Relaxed structures from a DFT study of these cases:
- Ti on Ga's site with added H near the interface of amorphous Al2O3 on amorphous InGa3Zn2O8
- Ti on Ga's site near the interface of amorphous Al2O3 on amorphous InGa3Zn2O8

They can include metastable forms and reference structures, such as a clean host or a free molecule. Learned potentials proposed many of the starting structures, and made any amorphous part.

A periodic cell (Al52Ga29HIn10O158TiZn20, charge +2), relaxed in r2SCAN:
271
Lattice="11 0 0 0 11 0 0 0 25.3497" pbc="T T T"
Ga 8.355 3.87 0.224
O 7.855 9.383 0.223
O 0.25 9.912 0.263
In 2.51 3.922 0.419
Zn 7.544 0.328 0.702
Zn 3.584 0.724 0.665
Ga 5.554 5.228 0.946
O 5.757 7.198 0.891
Ga 9.568 9.092 0.921
Ga 3.299 7.332 1.016
O 3.691 5.499 1.14
O 5.769 3.189 1.2
O 8.914 5.429 1.198
In 10.928 6.178 1.222
O 1.442 7.74 1.204
O 8.988 2.795 1.611
O 2.963 2.324 1.682
Zn 10.94 2.87 1.693
O 3.257 10.163 1.725
O 0.364 0.977 1.751
Zn 1.408 9.793 1.876
O 8.971 10.553 2.133
O 6.274 0.369 2.186
O 0.762 4.485 2.34
O 9.852 7.793 2.331
Ga 6.033 2.111 2.617
O 3.892 7.859 2.731
O 6.01 5.465 2.802
Zn 8.304 6.426 2.795
Ga 10.268 0.395 3.139
Ga 5.619 7.288 3.106
Zn 8.686 3.724 3.226
O 7.272 7.998 3.228
Ga 3.828 9.917 3.429
Ga 2.799 2.033 3.457
In 7.28 10.022 3.464
O 0.362 9.853 3.6
O 7.264 2.508 3.947
O 4.632 2.554 3.867
Zn 4.766 4.588 3.903
O 0.985 6.739 3.91
Ga 10.735 8.082 3.936
Ga 1.253 4.844 4.084
O 2.838 0.377 4.155
O 10.026 1.877 4.261
O 8.765 5.246 4.321
Zn 2.847 7.147 4.305
O 5.392 9.867 4.387
O 1.735 2.968 4.594
O 3.115 5.205 4.726
O 8.656 10.73 4.912
O 5.092 7.257 5.045
O 2.926 8.937 5.029
Zn 1.573 10.347 5.116
Ga 8.329 1.576 5.176
Ga 5.491 2.476 5.545
O 10.1 8.046 5.642
O 5.898 4.28 5.655
Zn 10.749 2.922 5.815
O 0.541 4.728 5.853
Ga 4.618 8.88 5.879
O 6.679 1.207 6.127
In 7.841 4.973 6.199
Zn 4.824 5.921 6.333
O 8.803 2.888 6.49
In 2.473 3.884 6.512
Zn 10.72 6.346 6.553
In 9.204 9.646 6.644
O 4.056 2.441 6.748
O 0.591 10.306 6.741
O 4.559 10.394 7.003
O 7.159 9.219 7.12
Ga 6.326 10.838 7.32
O 0.989 2.498 7.459
O 9.164 5.818 7.505
O 6.325 6.047 7.599
O 1.265 7.04 7.554
Zn 1.539 0.647 7.713
O 3.713 5.121 7.774
O 4.256 7.994 7.803
Ga 0.844 8.76 7.814
O 8.897 0.273 8.058
Ga 4.445 1.857 8.439
In 8.057 2.194 8.445
O 10.09 8.883 8.502
Zn 2.861 6.753 8.588
In 6.326 7.903 8.567
O 6.128 1.123 8.7
Ga 3.893 9.716 8.684
Ga 5.434 4.737 8.751
O 3.146 0.659 8.858
O 7.12 3.973 8.939
O 2.071 9.375 9
Ga 0.373 2.737 9.217
Zn 8.8 5.1 9.226
O 9.657 3.241 9.54
O 4.486 3.257 9.634
O 5.538 9.632 9.625
O 0.271 0.864 9.706
Ga 9.607 10.922 9.769
O 1.626 3.959 9.864
Ga 9.465 7.904 9.916
O 7.736 7.244 10
O 5.149 6.114 10.095
Zn 1.932 10.999 10.337
H 6.046 6.327 10.418
O 10.096 6.264 10.424
O 8.225 1.001 10.539
Zn 6.318 0.207 10.553
Ga 3.091 3.267 10.815
O 2.495 6.833 10.773
O 9.747 9.461 10.995
In 0.747 5.358 11.217
O 3.068 9.798 11.328
O 2.45 1.692 11.501
In 9.168 2.564 11.68
Zn 8.004 6.299 11.823
Ti 4.212 6.358 11.87
Ga 2.187 8.374 11.948
O 5.328 1.018 12.033
O 10.976 3.534 12.084
O 8.174 4.446 12.115
O 3.588 4.591 12.076
O 5.883 6.903 12.406
Zn 3.701 0.168 12.554
O 10.292 0.999 12.796
Ga 1.067 1.475 12.788
Ga 9.818 9.125 12.843
O 8.428 7.85 12.941
O 0.597 8.288 12.938
O 3.423 7.509 13.103
O 0.756 5.623 13.292
Ga 6.2 1.834 13.396
O 1.976 10.982 13.488
O 8.045 2.093 13.599
O 6 3.649 13.648
Ga 6.692 8.245 13.562
Zn 4.13 4.041 13.839
Al 7.83 4.073 13.821
O 6.542 10.038 13.769
Al 0.186 4.043 13.874
O 1.405 2.741 14.013
Al 0.73 7.054 14.276
O 9.703 9.996 14.442
Ga 9.446 0.92 14.579
O 9.534 4.032 14.572
O 7.488 5.619 14.741
O 4.2 5.699 14.998
Al 3.746 7.522 14.983
O 5.518 1.351 15.108
O 5.769 7.605 15.094
O 3.425 9.331 15.139
Al 2.045 10.465 15.156
O 2.086 6.822 15.322
O 10.333 7.271 15.281
Al 6.478 10.834 15.322
O 3.317 3.415 15.531
Al 5.884 5.774 15.62
Al 8.782 6.475 15.706
O 10.56 1.908 15.841
Al 1.5 2.494 15.807
O 0.844 4.29 15.786
O 8.075 0.365 15.902
Al 2.53 5.122 15.856
O 2.328 0.947 16.045
Al 9.979 8.98 15.966
O 0.712 9.641 16.025
O 8.292 8.199 16.074
Al 4.823 2.676 16.187
Al 9.827 3.556 16.369
O 5.854 4.114 16.461
O 5.786 9.787 16.531
Al 6.647 8.206 16.753
Al 4.119 9.384 16.799
O 8.14 2.861 16.939
O 9.022 5.175 16.908
O 4.064 7.643 16.985
O 6.719 6.367 17.168
Al 7.364 4.41 17.372
Al 8.032 1.202 17.476
O 2.637 5.287 17.598
O 4.378 1.937 17.675
O 2.941 10.205 17.678
O 1.615 2.583 17.752
Al 1.19 9.628 17.771
Al 2.745 1.034 17.93
Al 2.908 6.962 18.149
O 10.253 9.124 18.076
O 10.391 3.473 18.175
O 1.462 7.959 18.226
O 6.605 0.617 18.33
Al 1.286 4.33 18.382
O 9.44 0.821 18.472
Al 10.993 1.812 18.542
O 6.933 8.531 18.475
O 0.972 0.228 18.57
O 0.208 5.724 18.587
Al 7.331 6.825 18.944
Al 9.548 5.054 18.958
Al 10.83 7.432 18.956
O 7.59 4.781 19.085
O 9.079 6.862 19.068
Al 5.206 1.562 19.228
Al 9.535 10.253 19.339
Al 6.459 10.065 19.393
O 4.797 9.355 19.631
O 3.458 0.95 19.685
O 3.534 6.796 19.766
O 6.027 2.917 20.142
O 1.985 4.242 20.083
O 6.035 6.442 20.094
O 0.56 1.912 20.242
O 8.044 10.092 20.228
Al 1.083 0.158 20.471
Al 6.213 4.703 20.543
O 5.78 0.46 20.624
Al 4.982 7.837 20.632
O 2.195 9.739 20.594
O 9.866 4.698 20.678
O 0.263 7.499 20.674
Al 3.87 10.482 20.68
Al 3.022 5.508 20.839
O 10.534 10.328 20.755
Al 1.394 3.028 21.261
O 4.455 4.636 21.428
Al 6.641 1.813 21.494
Al 0.12 5.829 21.544
Al 1.804 8.153 21.537
O 6.321 8.599 21.608
O 1.873 6.257 21.936
O 3.678 8.165 21.897
Al 7.686 9.579 21.894
O 8.32 2.353 21.969
O 7.256 4.894 22.039
Al 8.94 4.216 22.147
O 1.093 0.414 22.265
O 2.774 2.446 22.259
O 0.503 3.99 22.4
O 3.999 10.914 22.495
Al 10.705 10.19 22.579
Al 4.204 3.401 22.677
O 9.178 9.068 22.712
O 9.853 6.035 22.77
O 7.175 0.109 22.852
O 5.696 2.468 22.852
Al 2.567 0.819 23.045
O 0.889 8.838 23.034
Al 8.52 1.371 23.459
Al 6.648 5.771 23.463
Al 9.312 7.483 23.537
Al 4.268 7.916 23.512
Al 5.454 10.791 23.546
O 5.077 6.405 23.586
O 10.024 0.494 23.863
O 9.316 3.769 23.941
O 7.651 7.119 24.041
Al 0.08 3.98 24.072
O 5.443 9.133 24.183
O 4.095 3.496 24.436
O 2.14 0.564 24.698
O 2.926 8.033 24.658
Al 5.754 2.602 24.767
O 6.697 4.571 24.83
Al 1.091 8.408 24.78
O 5.171 0.87 24.909
O 7.58 1.928 24.869
O 0.96 5.184 25.001
O 10.314 7.706 24.989
O 0.552 2.614 25.091
Al 6.657 8.187 25.087
Al 0.427 0.771 25.211

A periodic cell (Al52Ga29HIn10O158TiZn20, charge +2), relaxed in r2SCAN:
271
Lattice="11 0 0 0 11 0 0 0 25.3497" pbc="T T T"
Ga 8.357 3.882 0.222
O 7.858 9.376 0.23
O 0.278 9.909 0.281
In 2.515 3.911 0.419
Zn 7.535 0.321 0.686
Zn 3.6 0.691 0.666
O 5.628 7.203 0.768
Ga 5.546 5.234 0.946
Ga 9.583 9.095 0.918
Ga 3.422 7.34 1
O 5.791 3.191 1.204
O 8.941 5.446 1.157
O 3.688 5.472 1.169
In 10.966 6.19 1.218
O 1.507 7.727 1.199
O 8.976 2.807 1.617
O 2.988 2.303 1.667
Zn 10.924 2.88 1.68
O 3.289 10.126 1.728
O 0.374 0.998 1.758
Zn 1.444 9.712 1.887
O 8.986 10.553 2.135
O 6.271 0.351 2.177
O 0.771 4.481 2.323
O 9.866 7.793 2.321
Ga 6.037 2.092 2.609
O 6.016 5.493 2.793
Zn 8.308 6.407 2.752
O 3.927 7.838 2.773
Ga 10.294 0.389 3.134
O 7.27 7.991 3.137
Zn 8.674 3.688 3.253
Ga 5.625 7.279 3.271
Ga 2.808 2.006 3.438
Ga 3.86 9.885 3.439
In 7.294 10.011 3.446
O 0.379 9.841 3.596
O 4.638 2.544 3.854
Zn 4.752 4.566 3.854
O 0.962 6.734 3.911
Ga 10.716 8.083 3.941
O 7.259 2.457 3.962
O 2.871 0.354 4.147
Ga 1.258 4.833 4.063
O 10.012 1.848 4.281
O 8.752 5.24 4.299
Zn 2.814 7.147 4.305
O 5.424 9.815 4.399
O 1.744 2.953 4.566
O 3.116 5.21 4.687
O 8.633 10.688 4.935
O 5.166 7.238 5.13
O 2.958 8.915 5.055
Zn 1.601 10.332 5.108
Ga 8.325 1.534 5.207
Ga 5.511 2.456 5.529
O 5.917 4.268 5.613
O 10.07 8.03 5.64
Zn 10.73 2.916 5.815
O 0.536 4.712 5.826
Ga 4.647 8.871 5.933
O 6.68 1.192 6.165
In 7.838 4.969 6.181
Zn 4.858 5.844 6.346
O 8.785 2.884 6.502
In 2.471 3.852 6.474
Zn 10.716 6.33 6.53
O 4.062 2.425 6.716
In 9.126 9.586 6.666
O 0.594 10.318 6.711
O 4.562 10.424 7.017
O 7.102 9.161 7.196
O 0.976 2.489 7.433
Ga 6.341 10.819 7.377
O 9.16 5.798 7.486
O 1.244 7.054 7.528
Zn 1.551 0.643 7.688
O 3.689 5.075 7.727
O 6.312 6.005 7.663
O 4.25 8.023 7.786
Ga 0.845 8.781 7.782
O 8.82 0.256 8.063
Ga 4.44 1.874 8.418
Zn 2.891 6.725 8.429
In 8.022 2.21 8.463
O 10.105 8.915 8.493
O 6.111 1.136 8.728
In 6.241 7.838 8.714
Ga 3.879 9.749 8.685
O 3.125 0.699 8.868
Ga 5.439 4.787 8.885
O 2.066 9.4 8.967
O 7.112 3.978 9.084
Ga 0.349 2.726 9.183
Zn 8.784 5.101 9.21
O 9.645 3.235 9.539
O 4.463 3.264 9.633
O 0.24 0.865 9.681
O 5.49 9.65 9.666
Ga 9.584 10.925 9.759
O 1.582 3.951 9.856
Ga 9.505 7.935 9.911
O 4.912 6.229 10.04
O 7.775 7.355 10.018
Zn 1.879 10.982 10.319
O 10.073 6.259 10.385
Zn 6.293 0.22 10.573
O 8.209 0.996 10.556
Ga 3.041 3.231 10.775
O 2.334 6.832 10.858
O 9.812 9.481 11.001
In 0.679 5.334 11.225
O 3.013 9.808 11.328
O 2.411 1.677 11.498
Ti 4.054 6.304 11.623
In 9.143 2.571 11.678
Zn 7.989 6.311 11.692
O 3.533 4.575 12.031
Ga 2.192 8.395 12.042
O 5.303 1.036 12.051
O 10.966 3.506 12.108
O 8.208 4.475 12.142
Zn 3.662 0.188 12.531
O 6.007 6.747 12.474
O 10.261 0.997 12.815
Ga 1.035 1.486 12.793
O 8.473 7.849 12.935
Ga 9.842 9.153 12.851
O 3.55 7.531 13.033
O 0.6 8.31 13.01
H 6.103 6.046 13.142
O 0.689 5.63 13.3
Ga 6.179 1.874 13.395
O 1.948 10.992 13.493
O 8.022 2.123 13.614
O 5.984 3.701 13.618
Ga 6.813 8.282 13.651
Zn 4.106 4.076 13.817
Al 7.845 4.079 13.832
O 6.574 10.063 13.781
Al 0.175 4.043 13.896
O 1.404 2.747 14.019
Al 0.699 7.045 14.304
O 9.696 9.999 14.465
Ga 9.44 0.922 14.597
O 9.527 4.041 14.603
O 7.458 5.62 14.76
Al 3.77 7.528 14.9
O 4.222 5.705 14.999
O 5.521 1.383 15.111
O 5.785 7.614 15.093
O 3.419 9.328 15.118
Al 2.04 10.471 15.156
O 2.111 6.823 15.27
O 10.331 7.262 15.346
Al 6.475 10.864 15.331
O 3.321 3.431 15.523
Al 5.868 5.785 15.695
Al 8.767 6.475 15.733
Al 1.505 2.502 15.812
O 0.853 4.302 15.79
O 8.072 0.377 15.915
O 10.56 1.916 15.85
Al 2.538 5.137 15.852
O 2.335 0.955 16.043
Al 9.979 8.985 15.989
O 0.713 9.646 16.032
O 8.27 8.21 16.054
Al 4.815 2.689 16.197
Al 9.817 3.55 16.389
O 5.849 4.122 16.499
O 5.778 9.8 16.524
Al 6.638 8.227 16.775
Al 4.113 9.377 16.777
O 9.006 5.169 16.925
O 8.135 2.855 16.96
O 4.087 7.64 16.981
O 6.725 6.386 17.195
Al 7.365 4.394 17.404
Al 8.029 1.197 17.498
O 2.644 5.301 17.593
O 4.379 1.941 17.681
O 2.945 10.205 17.663
O 1.621 2.59 17.751
Al 1.2 9.632 17.772
Al 2.75 1.033 17.931
Al 2.925 6.972 18.147
O 10.253 9.126 18.072
O 10.393 3.475 18.181
O 1.471 7.961 18.222
O 6.603 0.609 18.341
Al 1.292 4.339 18.376
O 9.449 0.824 18.475
Al 0.001 1.817 18.542
O 6.947 8.546 18.489
O 0.979 0.232 18.568
O 0.209 5.728 18.573
Al 9.555 5.06 18.965
Al 7.34 6.838 18.964
Al 10.84 7.433 18.956
O 7.599 4.784 19.106
O 9.087 6.869 19.071
Al 5.209 1.555 19.235
Al 9.547 10.258 19.343
Al 6.46 10.061 19.43
O 4.79 9.357 19.618
O 3.46 0.945 19.685
O 3.545 6.796 19.765
O 6.045 2.909 20.138
O 1.984 4.251 20.078
O 6.041 6.442 20.102
O 0.567 1.916 20.242
O 8.061 10.118 20.235
Al 1.087 0.164 20.473
Al 6.219 4.699 20.548
O 5.783 0.457 20.635
Al 4.987 7.841 20.624
O 2.187 9.741 20.583
O 9.88 4.706 20.68
O 0.273 7.495 20.674
Al 3.864 10.469 20.681
Al 3.033 5.507 20.837
O 10.544 10.326 20.759
Al 1.401 3.034 21.259
O 4.459 4.613 21.404
Al 6.659 1.809 21.495
Al 1.811 8.159 21.535
Al 0.134 5.831 21.554
O 6.341 8.63 21.557
O 1.891 6.263 21.937
O 3.684 8.201 21.878
Al 7.706 9.593 21.896
O 8.339 2.355 21.964
O 7.27 4.888 22.038
Al 8.952 4.213 22.144
O 1.099 0.419 22.266
O 2.777 2.453 22.262
O 0.51 3.995 22.399
O 3.998 10.925 22.49
Al 10.718 10.191 22.587
Al 4.215 3.399 22.674
O 9.19 9.068 22.719
O 7.193 0.123 22.848
O 5.706 2.464 22.85
O 9.864 6.035 22.78
Al 2.57 0.826 23.047
O 0.906 8.841 23.036
Al 8.544 1.389 23.465
Al 6.655 5.775 23.451
O 5.082 6.403 23.464
Al 9.323 7.482 23.548
Al 4.284 7.92 23.486
Al 5.463 10.81 23.526
O 10.036 0.491 23.875
O 9.323 3.752 23.938
O 7.654 7.124 24.042
Al 0.087 3.978 24.072
O 5.465 9.145 24.137
O 4.108 3.5 24.434
O 2.958 8.031 24.644
O 2.154 0.56 24.7
Al 5.761 2.605 24.768
O 6.696 4.585 24.828
Al 1.129 8.403 24.781
O 5.186 0.868 24.908
O 7.588 1.933 24.87
O 0.973 5.181 24.992
O 10.339 7.713 24.99
O 0.563 2.611 25.089
Al 6.649 8.199 25.071
Al 0.447 0.765 25.228

A periodic cell (Al52Ga29HIn10O158TiZn20, charge +2), relaxed in r2SCAN:
271
Lattice="11 0 0 0 11 0 0 0 25.3497" pbc="T T T"
Ga 8.36 3.89 0.22
O 7.852 9.377 0.226
O 0.277 9.909 0.282
In 2.519 3.907 0.416
Zn 7.518 0.322 0.697
Zn 3.601 0.691 0.676
O 5.615 7.196 0.736
Ga 9.577 9.1 0.914
Ga 5.544 5.234 0.955
Ga 3.435 7.339 0.995
O 5.789 3.199 1.21
O 3.684 5.469 1.167
O 8.935 5.457 1.151
In 10.967 6.195 1.23
O 1.513 7.727 1.195
O 8.982 2.819 1.612
O 2.988 2.305 1.678
Zn 10.93 2.885 1.678
O 3.28 10.129 1.74
O 0.367 1.001 1.755
Zn 1.436 9.701 1.892
O 8.968 10.558 2.134
O 6.255 0.369 2.193
O 0.76 4.485 2.338
O 9.854 7.801 2.32
Ga 6.022 2.112 2.628
Zn 8.292 6.422 2.741
O 5.998 5.509 2.805
O 3.924 7.833 2.776
Ga 10.28 0.397 3.124
O 7.251 8.001 3.139
Zn 8.675 3.707 3.243
Ga 5.611 7.287 3.317
Ga 2.796 2.023 3.451
Ga 3.845 9.898 3.452
In 7.271 10.02 3.456
O 0.358 9.844 3.592
O 4.623 2.563 3.878
Zn 4.734 4.591 3.878
O 0.934 6.737 3.905
O 7.255 2.496 3.958
Ga 10.69 8.088 3.951
Ga 1.239 4.839 4.082
O 2.856 0.369 4.159
O 9.999 1.852 4.275
O 8.734 5.26 4.292
Zn 2.783 7.157 4.291
O 5.403 9.812 4.417
O 1.735 2.969 4.585
O 3.095 5.23 4.715
O 8.602 10.708 4.941
O 2.928 8.923 5.044
Zn 1.571 10.347 5.102
Ga 8.3 1.556 5.198
O 5.149 7.248 5.164
Ga 5.469 2.491 5.566
O 5.877 4.301 5.632
O 10.053 8.041 5.653
Zn 10.721 2.908 5.807
O 0.51 4.718 5.844
Ga 4.595 8.872 5.954
O 6.646 1.218 6.159
In 7.807 4.989 6.166
Zn 4.785 5.879 6.396
O 8.763 2.898 6.493
In 2.44 3.885 6.514
Zn 10.701 6.337 6.569
In 9.105 9.612 6.67
O 0.561 10.32 6.7
O 4.046 2.471 6.779
O 4.507 10.432 7.021
O 7.071 9.2 7.199
O 0.954 2.466 7.417
Ga 6.282 10.846 7.358
O 9.118 5.811 7.484
O 1.246 7.043 7.556
Zn 1.559 0.619 7.686
O 6.276 6.031 7.679
O 3.649 5.099 7.793
O 4.189 8.024 7.819
Ga 0.816 8.767 7.761
O 8.819 0.28 8.07
In 7.998 2.22 8.449
Ga 4.424 1.923 8.487
O 10.074 8.913 8.481
O 6.088 1.151 8.73
Zn 2.83 6.726 8.667
In 6.199 7.87 8.699
Ga 3.842 9.759 8.699
O 3.11 0.739 8.896
Ga 5.389 4.817 8.89
O 2.01 9.475 8.93
Ga 0.307 2.71 9.15
O 7.054 3.975 9.061
Zn 8.704 5.112 9.203
O 9.615 3.252 9.518
O 0.212 0.882 9.709
O 4.442 3.295 9.745
O 5.455 9.666 9.672
O 1.547 3.929 9.828
Ga 9.563 10.939 9.768
Ga 9.431 7.957 9.894
O 7.705 7.388 10.028
O 4.867 6.231 10.076
Zn 1.856 0.004 10.326
O 9.974 6.274 10.362
Zn 6.297 0.215 10.563
O 8.196 1.011 10.569
O 2.256 6.805 10.722
Ga 2.958 3.221 10.79
O 9.777 9.485 10.995
In 0.616 5.388 11.111
O 2.983 9.781 11.29
O 2.409 1.657 11.528
In 9.167 2.587 11.661
Zn 7.899 6.316 11.707
Ti 4.423 6.417 11.808
Ga 2.154 8.303 11.87
O 5.314 0.974 12.071
O 10.939 3.607 12.081
O 8.195 4.477 12.098
O 3.37 4.611 12.2
Zn 3.693 0.089 12.533
O 6.006 6.893 12.451
H 2.528 4.958 12.629
O 10.29 1.023 12.806
Ga 1.078 1.397 12.843
Ga 9.848 9.104 12.834
O 8.489 7.815 12.948
O 0.594 8.236 12.918
O 3.495 7.537 13.003
O 1.003 5.561 13.245
Ga 6.227 1.81 13.39
O 6.018 3.645 13.52
O 1.99 10.927 13.518
O 8.063 2.124 13.622
Ga 6.814 8.26 13.631
Al 7.854 4.092 13.79
O 6.608 10.05 13.798
Al 0.223 4.043 13.855
Zn 4.226 3.995 13.905
O 1.428 2.73 13.992
Al 0.788 7.015 14.233
O 9.738 9.987 14.435
Ga 9.455 0.915 14.583
O 9.569 4.104 14.563
O 7.485 5.599 14.747
Al 3.797 7.539 14.927
O 4.237 5.702 14.963
O 5.555 1.368 15.122
O 5.808 7.611 15.1
O 3.49 9.331 15.14
O 10.384 7.225 15.236
Al 2.093 10.443 15.194
O 2.142 6.842 15.288
Al 6.504 10.843 15.349
O 3.343 3.415 15.546
Al 5.901 5.791 15.641
Al 8.836 6.428 15.656
O 10.575 1.933 15.816
Al 1.52 2.504 15.799
O 0.887 4.307 15.751
Al 2.562 5.138 15.849
O 8.106 0.364 15.914
Al 10.026 8.946 15.934
O 2.344 0.956 16.04
O 8.34 8.156 16.05
O 0.743 9.614 16.031
Al 4.841 2.665 16.217
Al 9.831 3.557 16.364
O 5.868 4.111 16.447
O 5.829 9.773 16.546
Al 6.703 8.198 16.77
Al 4.163 9.357 16.824
O 8.151 2.859 16.934
O 9.037 5.173 16.905
O 4.098 7.619 16.985
O 6.729 6.359 17.187
Al 7.38 4.413 17.369
Al 8.048 1.201 17.491
O 2.659 5.287 17.59
O 2.95 10.198 17.64
O 4.392 1.925 17.693
O 1.632 2.589 17.744
Al 1.206 9.615 17.782
Al 2.756 1.025 17.932
O 10.285 9.113 18.087
O 10.407 3.472 18.164
Al 2.938 6.957 18.15
O 1.491 7.948 18.234
O 6.625 0.603 18.34
Al 1.31 4.333 18.382
O 9.471 0.824 18.463
Al 0.016 1.817 18.539
O 6.982 8.521 18.489
O 0.996 0.23 18.562
O 0.227 5.72 18.575
Al 9.571 5.046 18.962
Al 7.357 6.81 18.961
Al 10.851 7.424 18.964
O 7.613 4.767 19.085
O 9.103 6.848 19.081
Al 5.226 1.534 19.24
Al 9.568 10.257 19.335
Al 6.48 10.033 19.435
O 4.791 9.342 19.577
O 3.467 0.927 19.686
O 3.563 6.779 19.765
O 6.061 2.887 20.145
O 1.998 4.245 20.083
O 6.056 6.424 20.1
O 0.58 1.915 20.238
O 8.085 10.131 20.227
Al 1.105 0.163 20.47
Al 6.23 4.679 20.544
O 5.788 0.431 20.632
Al 4.998 7.828 20.602
O 2.194 9.732 20.575
O 9.895 4.69 20.68
O 0.283 7.485 20.681
Al 3.877 10.448 20.678
Al 3.049 5.498 20.843
O 10.561 10.326 20.756
Al 1.41 3.029 21.262
O 4.472 4.594 21.399
Al 6.672 1.782 21.502
Al 1.819 8.155 21.534
O 6.356 8.651 21.498
Al 0.148 5.821 21.559
O 1.909 6.262 21.94
O 3.7 8.214 21.861
Al 7.721 9.6 21.885
O 8.349 2.348 21.964
O 7.28 4.876 22.034
Al 8.958 4.201 22.139
O 1.11 0.417 22.263
O 2.786 2.445 22.262
O 0.527 3.996 22.404
O 4.005 10.921 22.488
Al 10.728 10.191 22.583
Al 4.227 3.385 22.672
O 9.198 9.067 22.715
O 7.2 0.127 22.839
O 9.874 6.027 22.781
O 5.713 2.444 22.853
Al 2.579 0.82 23.048
O 0.914 8.841 23.035
Al 6.658 5.769 23.443
O 5.089 6.405 23.422
Al 8.556 1.397 23.473
Al 9.331 7.479 23.543
Al 4.287 7.919 23.474
Al 5.468 10.815 23.525
O 10.046 0.492 23.874
O 9.329 3.74 23.936
O 7.657 7.122 24.028
Al 0.092 3.981 24.074
O 5.478 9.142 24.111
O 4.114 3.493 24.432
O 2.965 8.029 24.637
O 2.161 0.556 24.703
Al 5.766 2.602 24.774
O 6.695 4.584 24.826
Al 1.133 8.402 24.781
O 5.191 0.861 24.918
O 7.588 1.93 24.874
O 0.971 5.182 25.002
O 10.34 7.715 24.989
O 0.576 2.613 25.087
Al 6.651 8.196 25.058
Al 0.452 0.764 25.229
